Relaxed surfaces of YIn6Ni4 (P-6m2)

Miller indices refer to the conventional cell with roughly a = 7.6 Å, c = 4.0 Å. A slab's termination, or an adsorbate's site, needn't be the most stable one. Unless it was free, the lattice is the bulk crystal's, which may come from another functional.

A (20-21) slab (30 In, 20 Ni and 5 Y atoms), relaxed in r2SCAN with the first 15 atoms held:
55
Lattice="7.4218 0 0 3.7109 10.6196 0 0 0 27.3132" pbc="T T F"
Ni 7.422 3.369 11.988
Ni 3.711 5.433 12.767
In 3.711 2.644 12.942
In 5.293 7.668 13.318
In 9.55 7.668 13.318
In 3.711 10.35 13.282
Y 7.422 10.094 13.619
Ni 1.31 1.996 13.795
Ni 6.111 1.996 13.795
In 5.933 4.656 13.788
In 8.911 4.656 13.788
Ni 7.422 6.734 14.547
Ni 3.711 8.797 15.325
In 3.711 6.009 15.5
In 7.422 3.095 15.841
In 7.422 6.791 7.623
Ni 7.422 9.553 7.837
In 2.136 1.044 8.113
In 5.285 1.044 8.113
In 3.711 4.009 8.071
In 5.192 8.567 8.55
In 9.651 8.567 8.55
Y 7.422 3.556 8.747
Ni 5.381 5.916 8.851
Ni 9.462 5.916 8.851
Ni 3.711 10.613 9.394
Ni 3.711 2.184 10.188
In 7.422 9.929 10.41
In 3.711 7.004 10.643
In 2.169 4.296 10.841
In 5.253 4.296 10.841
Y 7.422 6.693 11.009
In 1.495 1.296 11.186
In 5.927 1.296 11.186
Ni 5.015 9.269 11.223
Ni 9.829 9.269 11.223
In 1.534 0.378 15.901
In 5.888 0.378 15.901
Y 3.711 2.846 16.245
Ni 6.154 5.366 16.385
Ni 8.689 5.366 16.385
In 5.924 7.976 16.365
In 8.919 7.976 16.365
Ni 7.422 10.114 17.008
Ni 7.422 1.532 17.913
Y 3.711 6.143 18.469
In 1.429 3.801 18.565
In 5.993 3.801 18.565
In 3.711 9.407 18.555
Ni 6.225 8.789 18.748
Ni 8.618 8.789 18.748
In 7.422 6.471 18.784
In 2.255 0.759 18.928
In 5.167 0.759 18.928
Ni 3.711 2.908 18.929

A (10-11) slab (18 In, 12 Ni and 3 Y atoms), relaxed in r2SCAN with the first 14 atoms held:
33
Lattice="7.4218 0 0 3.7109 7.6927 0 0 0 25.8846" pbc="T T F"
Ni 7.422 1.168 11.171
In 3.711 4.998 11.182
Y 7.422 4.645 11.414
In 3.711 0.167 11.829
Ni 5.021 6.964 12.418
Ni 9.822 6.964 12.418
Ni 3.711 2.855 12.591
In 1.489 1.783 13.296
In 5.933 1.783 13.296
In 5.293 4.779 13.855
In 9.55 4.779 13.855
Ni 7.422 3.49 14.703
In 3.711 7.321 14.713
Y 7.422 6.967 14.946
In 3.711 3.226 7.882
In 7.422 5.984 8.098
Y 7.422 2.743 8.35
Ni 3.711 0.756 9.07
Ni 5.517 4.622 9.156
Ni 9.327 4.622 9.156
In 5.189 7.222 9.617
In 9.655 7.222 9.617
In 2.164 2.409 10.456
In 5.257 2.409 10.456
In 3.711 2.381 15.824
Ni 1.219 1.67 15.886
Ni 6.203 1.67 15.886
Ni 3.711 5.119 16.079
In 5.936 4.103 16.871
In 8.908 4.103 16.871
In 5.185 7.275 17.433
In 9.659 7.275 17.433
Ni 7.422 6.1 17.463
